Relaxed structures: InAs/In0.25Al0.75As0.4375Sb0.5625 on In0.75Al0.25As(001)

Each layer is strained to the substrate's lattice, and an alloy is one quasirandom cell.

A superlattice of the two layers (Al18As35In30Sb13), relaxed in r2SCAN:
96
Lattice="8.4584 0 0 0 8.4584 0 0 0 36.8764" pbc="T T T"
In 4.226 4.192 0.732
In 4.251 0.039 0.767
In 0.01 4.29 0.789
In 8.438 8.407 0.817
As 2.134 4.236 2.326
As 6.332 4.24 2.317
As 2.129 8.453 2.324
As 6.331 8.451 2.364
In 2.11 2.114 3.88
In 6.352 2.129 3.887
In 2.137 6.345 3.893
In 6.326 6.332 3.904
As 0.003 2.118 5.446
As 4.229 2.118 5.438
As 0.005 6.341 5.433
As 4.228 6.341 5.471
In 4.231 0.008 7.006
In 0.003 4.233 7.001
In 4.229 4.22 7.012
In 0.001 8.454 6.995
As 2.113 4.228 8.56
As 6.348 4.228 8.562
As 2.113 8.457 8.557
As 6.349 8.457 8.559
In 2.113 2.114 10.111
In 6.348 2.112 10.115
In 2.114 6.341 10.114
In 6.346 6.343 10.119
As 0.004 2.114 11.669
As 4.227 2.113 11.665
As 0.004 6.338 11.677
As 4.227 6.339 11.674
In 0.012 0.001 13.223
In 4.217 0 13.221
In 0 4.221 13.234
In 4.231 4.222 13.229
As 2.115 0.005 14.797
As 6.344 0.003 14.752
As 2.117 4.213 14.789
As 6.343 4.214 14.789
In 6.34 2.088 16.337
In 2.111 6.332 16.333
In 6.349 6.356 16.304
In 2.118 2.114 16.369
As 4.244 2.094 17.942
As 8.443 2.098 17.924
As 4.244 6.347 17.88
As 8.446 6.34 17.894
Al 4.309 4.245 19.203
Al 8.373 4.227 19.212
Al 8.456 8.44 19.234
Al 4.233 8.423 19.251
As 6.338 4.289 20.611
As 2.103 8.384 20.581
As 6.356 8.386 20.564
Sb 2.116 4.283 20.697
Al 6.366 6.36 21.979
In 6.318 2.087 22.114
Al 2.081 6.493 22.147
In 2.164 1.966 22.252
Sb 4.285 6.476 23.581
Sb 8.388 6.4 23.714
As 4.289 1.968 23.769
Sb 8.42 2.089 23.935
In 4.251 4.181 25.147
Al 4.358 0.048 25.282
Al 8.425 4.303 25.346
Al 8.298 8.412 25.462
Sb 2.161 8.381 26.781
As 6.261 0.004 26.883
Sb 2.096 4.325 26.875
Sb 6.35 4.228 26.964
Al 6.241 1.981 28.401
Al 6.227 6.479 28.374
In 2.197 2.095 28.506
Al 2.249 6.383 28.489
As 4.28 6.389 29.898
Sb 8.43 6.405 29.885
As 4.364 2.075 30.004
Sb 8.329 2.058 30.019
Al 4.36 4.264 31.245
Al 8.308 4.268 31.435
Al 4.264 8.425 31.369
Al 8.451 8.422 31.588
Sb 2.162 4.294 32.745
As 6.272 4.324 32.816
As 2.187 8.397 32.789
As 6.29 8.37 32.833
Al 6.304 6.348 34.247
In 6.242 2.116 34.328
Al 2.15 6.446 34.282
In 2.239 2.04 34.395
Sb 8.448 6.364 35.799
Sb 4.237 6.362 35.871
As 4.259 2.101 36.041
Sb 8.451 2.106 35.992
